Relaxed structures: InAs0.875P0.125/In0.8125Al0.0625Ga0.125As0.5625P0.4375 on InAs0.25P0.75(001)

Each layer is strained to the substrate's lattice, and an alloy is one quasirandom cell.

Bulk In0.8125Al0.0625Ga0.125As0.5625P0.4375, strained in its (001) plane (1 Al, 9 As, 2 Ga, 13 In and 7 P atoms), relaxed in r2SCAN+rVV10:
32
Lattice="8.3934 0 0 0 8.3934 0 0 0 11.778" pbc="T T T"
In 4.283 4.236 0.687
In 4.235 8.358 0.741
In 8.304 4.233 0.766
In 8.355 8.357 0.823
P 2.133 -0.001 2.198
As 2.12 4.2 2.164
P 6.267 4.296 2.29
P 6.256 8.3 2.316
Al 6.264 6.283 3.621
In 2.173 2.073 3.707
In 6.237 2.118 3.667
In 2.127 6.325 3.673
As 8.277 6.307 5.033
As 4.31 6.208 5.13
As 8.378 2.078 5.155
P 4.231 2.186 5.243
In 4.27 0.005 6.61
Ga 4.237 4.186 6.575
In 8.358 4.233 6.624
In 8.301 8.347 6.671
As 2.215 4.2 7.994
As 2.11 0.002 8.078
As 6.18 4.284 8.113
P 6.261 8.294 8.194
Ga 6.221 6.329 9.547
In 2.161 2.12 9.605
In 6.24 2.063 9.557
In 2.167 6.278 9.583
As 8.283 6.302 10.942
P 4.313 6.313 10.977
P 4.227 2.086 11.097
As 8.371 2.091 11.067

A superlattice of the two layers (2 Al, 34 As, 2 Ga, 44 In and 14 P atoms), relaxed in r2SCAN:
96
Lattice="8.3934 0 0 0 8.3934 0 0 0 36.2682" pbc="T T T"
In 4.225 0.012 0.753
In 4.253 4.175 0.781
In 8.336 4.213 0.807
In 8.369 8.374 0.779
As 2.104 4.206 2.292
P 6.289 4.189 2.329
As 2.106 8.383 2.294
As 6.29 0.008 2.35
In 6.289 6.249 3.837
In 2.094 2.099 3.853
In 6.301 2.145 3.854
In 2.106 6.294 3.865
As 0.001 2.104 5.429
As 4.197 2.104 5.409
As 4.205 6.288 5.414
As 8.387 6.289 5.405
In 4.2 0.001 6.965
In 0.004 4.208 6.986
In 4.194 4.195 6.974
In 8.391 8.381 6.979
As 2.106 4.21 8.538
As 6.288 4.208 8.535
As 2.106 8.38 8.541
As 6.288 8.381 8.538
In 2.101 2.106 10.08
In 6.292 2.1 10.073
In 2.143 6.287 10.125
In 6.252 6.293 10.118
As 4.2 2.112 11.638
As 8.389 2.113 11.629
P 4.201 6.281 11.641
As 8.392 6.282 11.633
In 4.191 8.353 13.128
In 0.006 0.002 13.162
In 4.234 4.237 13.18
In 8.353 4.196 13.213
As 2.106 0.005 14.715
As 2.103 4.194 14.722
P 6.288 4.204 14.706
As 6.287 8.391 14.684
In 6.29 2.13 16.201
In 6.306 6.268 16.209
In 2.1 2.098 16.294
In 2.085 6.298 16.268
As 4.235 2.093 17.81
As 8.353 2.085 17.814
As 4.214 6.306 17.772
As 8.373 6.313 17.812
In 4.256 4.217 19.325
In 8.326 4.202 19.348
In 4.227 8.377 19.362
In 8.358 8.392 19.415
P 2.123 0.026 20.813
As 2.104 4.177 20.801
P 6.282 4.292 20.875
P 6.263 8.306 20.913
Al 6.273 6.281 22.211
In 2.165 2.07 22.347
In 6.243 2.121 22.272
In 2.119 6.331 22.268
As 8.275 6.309 23.637
As 4.313 6.209 23.715
As 8.367 2.077 23.78
P 4.239 2.183 23.849
In 4.273 0 25.21
Ga 4.24 4.188 25.166
In 8.355 4.238 25.233
In 8.298 8.342 25.282
As 2.221 4.201 26.59
As 2.114 0.001 26.681
As 6.174 4.288 26.713
P 6.257 8.294 26.799
Ga 6.215 6.33 28.146
In 2.166 2.123 28.204
In 6.237 2.067 28.158
In 2.171 6.275 28.183
As 8.28 6.292 29.53
P 4.314 6.312 29.582
P 4.229 2.086 29.705
As 8.372 2.098 29.659
In 4.291 4.238 31.075
In 8.298 4.235 31.146
In 4.238 8.354 31.126
In 8.36 8.353 31.172
As 2.12 4.21 32.535
P 2.117 8.379 32.562
P 6.27 4.296 32.691
P 6.281 8.295 32.677
In 2.157 2.07 34.048
In 6.25 2.096 34.047
Al 6.288 6.3 34.006
In 2.103 6.324 34.058
As 0.003 2.103 35.536
As 4.314 6.291 35.479
As 8.274 6.289 35.465
P 4.206 2.097 35.561
